Relaxed crystal structures

Cd2Al3S6 (I-43m), relaxed in r2SCAN+rVV10:
{"group": "I-43m", "cell": {"a": 10.214}, "sites": [["Cd", "8c", 0.1188, 0.1188, 0.1188], ["Al", "12d", 0.25, 0.5, 0], ["S", "24g", 0.1291, 0.1291, 0.3712]]}

Cd4Zn12S15 (I-43m), relaxed in r2SCAN+rVV10:
{"group": "I-43m", "cell": {"a": 10.775}, "sites": [["Cd", "8c", 0.1012, 0.1012, 0.1012], ["Zn", "24g", 0.3721, 0.3721, 0.1213], ["S", "24g", 0.2503, 0.2503, -0.0069], ["S", "6b", 0, 0.5, 0.5]]}

Cd16S15 (I-43m), relaxed in r2SCAN+rVV10:
{"group": "I-43m", "cell": {"a": 11.491}, "sites": [["Cd", "8c", 0.0981, 0.0981, 0.0981], ["Cd", "24g", 0.3712, 0.3712, 0.125], ["S", "24g", 0.2416, 0.2416, 0.0037], ["S", "6b", 0, 0.5, 0.5]]}

Cd3Zn6Al2S11 (P31m), relaxed in r2SCAN+rVV10:
{"group": "P31m", "cell": {"a": 6.531, "c": 12.486}, "sites": [["Al", "2b", "1/3", "2/3", 0], ["S", "2b", "1/3", "2/3", 0.1803], ["Cd", "3c", 0.2509, 0, 0.2387], ["S", "3c", 0.3296, 0, 0.4436], ["Zn", "1a", 0, 0, 0.5135], ["Zn", "2b", "1/3", "2/3", 0.5023], ["S", "1a", 0, 0, 0.6996], ["S", "2b", "1/3", "2/3", 0.6915], ["Zn", "3c", 0.3372, 0, 0.7559], ["S", "3c", 0.3401, 0, 0.9445]]}

Cd2Al4S7 (Fmm2), relaxed in r2SCAN+rVV10:
{"group": "Fmm2", "cell": {"a": 7.488, "b": 15.156, "c": 10.294}, "sites": [["Cd", "8d", 0.1747, 0, 0.088], ["Al", "8b", 0.25, 0.25, 0.1502], ["Al", "8c", 0, 0.1278, 0.3774], ["S", "8c", 0, 0.2536, 0.0184], ["S", "4a", 0, 0, 0.4972], ["S", "16e", 0.257, 0.1274, 0.2692]]}

Cd2Al4S7 (Cmm2), relaxed in r2SCAN+rVV10:
{"group": "Cmm2", "cell": {"a": 7.476, "b": 15.177, "c": 5.117}, "sites": [["Cd", "4d", 0.1755, 0, 0.176], ["Al", "4c", 0.25, 0.25, 0.2898], ["Al", "4e", 0, 0.3724, 0.7435], ["S", "4e", 0, 0.2515, 0.0248], ["S", "2b", 0, 0.5, 0.9839], ["S", "8f", 0.2398, 0.1286, 0.5343]]}

BaCd4Al12S21 (Fmm2), relaxed in r2SCAN+rVV10:
{"group": "Fmm2", "cell": {"a": 22.378, "b": 14.969, "c": 10.165}, "sites": [["Ba", "4a", 0, 0, 0.0211], ["Cd", "8d", 0.2703, 0, 0.0882], ["Cd", "8d", 0.387, 0, 0.0694], ["Al", "16e", 0.0831, 0.2491, 0.15], ["Al", "8b", 0.25, 0.25, 0.1516], ["Al", "8c", 0, 0.1252, 0.3713], ["Al", "16e", 0.3332, 0.1251, 0.3823], ["S", "8c", 0, 0.2544, 0.0142], ["S", "16e", 0.3333, 0.2503, 0.0171], ["S", "4a", 0, 0, 0.501], ["S", "8d", 0.339, 0, 0.5063], ["S", "16e", 0.0817, 0.1184, 0.2503], ["S", "16e", 0.2471, 0.1263, 0.2725], ["S", "16e", 0.4187, 0.1256, 0.2695]]}

PbCd4Al12S21 (Fmm2), relaxed in r2SCAN+rVV10:
{"group": "Fmm2", "cell": {"a": 22.175, "b": 14.877, "c": 10.384}, "sites": [["Pb", "4a", 0, 0, 0.0984], ["Cd", "8d", 0.27, 0, 0.0861], ["Cd", "8d", 0.3881, 0, 0.087], ["Al", "16e", 0.0837, 0.2471, 0.1482], ["Al", "8b", 0.25, 0.25, 0.1516], ["Al", "8c", 0, 0.1276, 0.381], ["Al", "16e", 0.3331, 0.1253, 0.3797], ["S", "8c", 0, 0.2504, 0.015], ["S", "16e", 0.3332, 0.2516, 0.0171], ["S", "4a", 0, 0, 0.5043], ["S", "8d", 0.3392, 0, 0.5023], ["S", "16e", 0.0805, 0.116, 0.2539], ["S", "16e", 0.2463, 0.1264, 0.2711], ["S", "16e", 0.4191, 0.1298, 0.2685]]}

PbCd4Al12S21 (Fmm2), relaxed in r2SCAN:
{"group": "Fmm2", "cell": {"a": 22.302, "b": 15.002, "c": 10.472}, "sites": [["Pb", "4a", 0, 0, 0.1024], ["Cd", "8d", 0.2706, 0, 0.0874], ["Cd", "8d", 0.3885, 0, 0.0896], ["Al", "16e", 0.0838, 0.2469, 0.1483], ["Al", "8b", 0.25, 0.25, 0.1513], ["Al", "8c", 0, 0.1276, 0.3814], ["Al", "16e", 0.3328, 0.1255, 0.3793], ["S", "8c", 0, 0.2524, 0.0168], ["S", "16e", 0.3332, 0.2538, 0.0186], ["S", "4a", 0, 0, 0.5024], ["S", "8d", 0.3378, 0, 0.4992], ["S", "16e", 0.0798, 0.1169, 0.2539], ["S", "16e", 0.247, 0.1273, 0.2698], ["S", "16e", 0.4182, 0.1311, 0.2683]]}

BaCd4Al12Se9S12 (Fmm2), relaxed in r2SCAN:
{"group": "Fmm2", "cell": {"a": 23.033, "b": 15.281, "c": 10.651}, "sites": [["Ba", "4a", 0, 0, 0.046], ["Cd", "8d", 0.2719, 0, 0.093], ["Cd", "8d", 0.3865, 0, 0.0841], ["Al", "16e", 0.0835, 0.2487, 0.1544], ["Al", "8b", 0.25, 0.25, 0.1549], ["Al", "8c", 0, 0.128, 0.3681], ["Al", "16e", 0.3328, 0.1273, 0.3754], ["Se", "8c", 0, 0.2479, 0.013], ["Se", "16e", 0.3334, 0.245, 0.0142], ["Se", "4a", 0, 0, 0.5028], ["Se", "8d", 0.3388, 0, 0.5066], ["S", "16e", 0.0797, 0.1206, 0.2519], ["S", "16e", 0.2492, 0.1277, 0.2692], ["S", "16e", 0.4166, 0.1281, 0.2681]]}

BaCd4Al12S21 (Fmm2), relaxed in r2SCAN:
{"group": "Fmm2", "cell": {"a": 22.468, "b": 15.098, "c": 10.263}, "sites": [["Ba", "4a", 0, 0, 0.0277], ["Cd", "8d", 0.2709, 0, 0.0897], ["Cd", "8d", 0.3877, 0, 0.0746], ["Al", "16e", 0.0832, 0.2492, 0.15], ["Al", "8b", 0.25, 0.25, 0.1514], ["Al", "8c", 0, 0.1254, 0.3714], ["Al", "16e", 0.3329, 0.1253, 0.3821], ["S", "8c", 0, 0.2565, 0.0158], ["S", "16e", 0.3333, 0.2523, 0.0185], ["S", "4a", 0, 0, 0.4981], ["S", "8d", 0.338, 0, 0.5033], ["S", "16e", 0.0809, 0.1196, 0.2494], ["S", "16e", 0.2478, 0.1272, 0.2711], ["S", "16e", 0.4181, 0.127, 0.2699]]}

BaCd4Al12Te3Se6S12 (Fmm2), relaxed in r2SCAN:
{"group": "Fmm2", "cell": {"a": 23.157, "b": 15.724, "c": 10.913}, "sites": [["Ba", "4a", 0, 0, 0.0773], ["Cd", "8d", 0.2712, 0, 0.1109], ["Cd", "8d", 0.3847, 0, 0.1023], ["Al", "16e", 0.0839, 0.2481, 0.1515], ["Al", "8b", 0.25, 0.25, 0.1527], ["Al", "8c", 0, 0.1381, 0.3682], ["Al", "16e", 0.3328, 0.1354, 0.3716], ["Se", "8c", 0, 0.2439, 0.0141], ["Se", "16e", 0.3332, 0.2441, 0.0149], ["Te", "4a", 0, 0, 0.5071], ["Te", "8d", 0.342, 0, 0.5103], ["S", "16e", 0.0794, 0.1264, 0.2551], ["S", "16e", 0.2491, 0.1332, 0.2694], ["S", "16e", 0.4159, 0.1343, 0.266]]}

BaCd4Al12TeSe8S12 (Fmm2), relaxed in r2SCAN:
{"group": "Fmm2", "cell": {"a": 23.094, "b": 15.399, "c": 10.765}, "sites": [["Ba", "4a", 0, 0, 0.0574], ["Cd", "8d", 0.2673, 0, 0.101], ["Cd", "8d", 0.3812, 0, 0.0902], ["Al", "16e", 0.0842, 0.2486, 0.1526], ["Al", "8b", 0.25, 0.25, 0.1558], ["Al", "8c", 0, 0.1351, 0.3659], ["Al", "16e", 0.3322, 0.1282, 0.3751], ["Se", "8c", 0, 0.244, 0.0134], ["Se", "16e", 0.3327, 0.246, 0.0149], ["Te", "4a", 0, 0, 0.5135], ["Se", "8d", 0.3401, 0, 0.5024], ["S", "16e", 0.0797, 0.1228, 0.2522], ["S", "16e", 0.2483, 0.1295, 0.2711], ["S", "16e", 0.4151, 0.13, 0.2671]]}

BaCd4Al12TeSe8S12 (Fmm2), relaxed in r2SCAN+rVV10:
{"group": "Fmm2", "cell": {"a": 22.971, "b": 15.229, "c": 10.659}, "sites": [["Ba", "4a", 0, 0, 0.0466], ["Cd", "8d", 0.2666, 0, 0.1003], ["Cd", "8d", 0.3804, 0, 0.0848], ["Al", "16e", 0.084, 0.2486, 0.1523], ["Al", "8b", 0.25, 0.25, 0.1559], ["Al", "8c", 0, 0.1341, 0.3645], ["Al", "16e", 0.3324, 0.1281, 0.3757], ["Se", "8c", 0, 0.2423, 0.0112], ["Se", "16e", 0.3327, 0.2433, 0.0134], ["Te", "4a", 0, 0, 0.5164], ["Se", "8d", 0.3414, 0, 0.5058], ["S", "16e", 0.0805, 0.121, 0.2514], ["S", "16e", 0.2475, 0.1284, 0.2728], ["S", "16e", 0.4159, 0.1285, 0.2674]]}

BaCd4Al12Se9S12 (Cmm2), relaxed in r2SCAN+rVV10:
{"group": "Cmm2", "cell": {"a": 22.708, "b": 15.159, "c": 5.284}, "sites": [["Ba", "2a", 0, 0, 0.1358], ["Cd", "4d", 0.2696, 0, 0.19], ["Cd", "4d", 0.386, 0, 0.1806], ["Al", "8f", 0.0836, 0.2489, 0.3046], ["Al", "4c", 0.25, 0.25, 0.3027], ["Al", "8f", 0.164, 0.1256, 0.7427], ["Al", "4e", 0, 0.3714, 0.735], ["Se", "4e", 0, 0.2399, 0.02], ["Se", "8f", 0.3339, 0.2418, 0.018], ["Se", "2b", 0, 0.5, 0.004], ["Se", "4d", 0.1574, 0, 0.0142], ["S", "8f", 0.0794, 0.1241, 0.5257], ["S", "8f", 0.25, 0.1279, 0.5388], ["S", "8f", 0.4144, 0.1282, 0.5337]]}

BaCd4Al12Se9S12 (Fmm2), relaxed in r2SCAN+rVV10:
{"group": "Fmm2", "cell": {"a": 22.921, "b": 15.129, "c": 10.536}, "sites": [["Ba", "4a", 0, 0, 0.0349], ["Cd", "8d", 0.2715, 0, 0.091], ["Cd", "8d", 0.386, 0, 0.0794], ["Al", "16e", 0.0834, 0.2488, 0.1543], ["Al", "8b", 0.25, 0.25, 0.155], ["Al", "8c", 0, 0.1273, 0.367], ["Al", "16e", 0.333, 0.127, 0.376], ["Se", "8c", 0, 0.2463, 0.0111], ["Se", "16e", 0.3334, 0.2426, 0.0126], ["Se", "4a", 0, 0, 0.5055], ["Se", "8d", 0.3398, 0, 0.5103], ["S", "16e", 0.0805, 0.1191, 0.2515], ["S", "16e", 0.2485, 0.1265, 0.2704], ["S", "16e", 0.4174, 0.1264, 0.2684]]}

BaCd4Al12Se9S12 (Pmn21), relaxed in r2SCAN+rVV10:
{"group": "Pmn2_1", "cell": {"a": 15.041, "b": 6.524, "c": 18.547}, "sites": [["Ba", "2a", 0, 0.3342, 0.0044], ["Cd", "2a", 0, 0.2879, 0.4057], ["Cd", "2a", 0, 0.2974, 0.7425], ["Cd", "2a", 0, 0.5283, 0.2926], ["Cd", "2a", 0, 0.5529, 0.6339], ["Al", "4b", 0.2475, 0.3083, 0.1339], ["Al", "4b", 0.2489, 0.309, 0.4636], ["Al", "4b", 0.2477, 0.3107, 0.798], ["Al", "4b", 0.1272, 0.8411, 0.1206], ["Al", "4b", 0.1275, 0.8422, 0.4515], ["Al", "4b", 0.1242, 0.833, 0.7907], ["Se", "2a", 0, 0.6431, 0.1553], ["Se", "2a", 0, 0.6604, 0.4945], ["Se", "2a", 0, 0.6577, 0.8394], ["Se", "4b", 0.2453, 0.3344, 0.001], ["Se", "4b", 0.2421, 0.3325, 0.3329], ["Se", "4b", 0.2421, 0.3323, 0.6673], ["S", "4b", 0.1204, 0.8075, 0.0003], ["S", "4b", 0.126, 0.8378, 0.3311], ["S", "4b", 0.1271, 0.8425, 0.6695], ["S", "4b", 0.3767, 0.8435, -0.0007], ["S", "4b", 0.3779, 0.8438, 0.3356], ["S", "4b", 0.3833, 0.834, 0.6558]]}

BaCd4Al12Se9S12 (Cm), relaxed in r2SCAN+rVV10:
{"group": "Cm", "cell": {"a": 22.919, "b": 15.133, "c": 6.503, "beta": 125.94}, "sites": [["Ba", "2a", 0.015, 0, 0.077], ["Cd", "2a", 0.3008, 0, 0.1718], ["Cd", "2a", 0.4157, 0, 0.1731], ["Cd", "2a", 0.6418, 0, 0.1817], ["Cd", "2a", 0.7521, 0, 0.1572], ["Al", "4b", 0.1365, 0.2474, 0.3149], ["Al", "4b", 0.3017, 0.2506, 0.309], ["Al", "4b", 0.4674, 0.2529, 0.3101], ["Al", "4b", 0.1251, 0.126, 0.7515], ["Al", "4b", 0.4564, 0.1292, 0.7406], ["Al", "4b", 0.7923, 0.1264, 0.7514], ["Se", "4b", 0.0051, 0.2438, 0.0282], ["Se", "4b", 0.3371, 0.2435, 0.0239], ["Se", "4b", 0.6711, 0.2437, 0.0265], ["Se", "2a", 0.1643, 0, 0.0262], ["Se", "2a", 0.5014, 0, 0.0095], ["Se", "2a", 0.843, 0, 0.0226], ["S", "4b", 0.1651, 0.1184, 0.5125], ["S", "4b", 0.0048, 0.1186, 0.515], ["S", "4b", 0.3377, 0.1273, 0.5387], ["S", "4b", 0.5067, 0.1281, 0.5342], ["S", "4b", 0.6726, 0.1273, 0.5382], ["S", "4b", 0.8415, 0.1249, 0.5385]]}
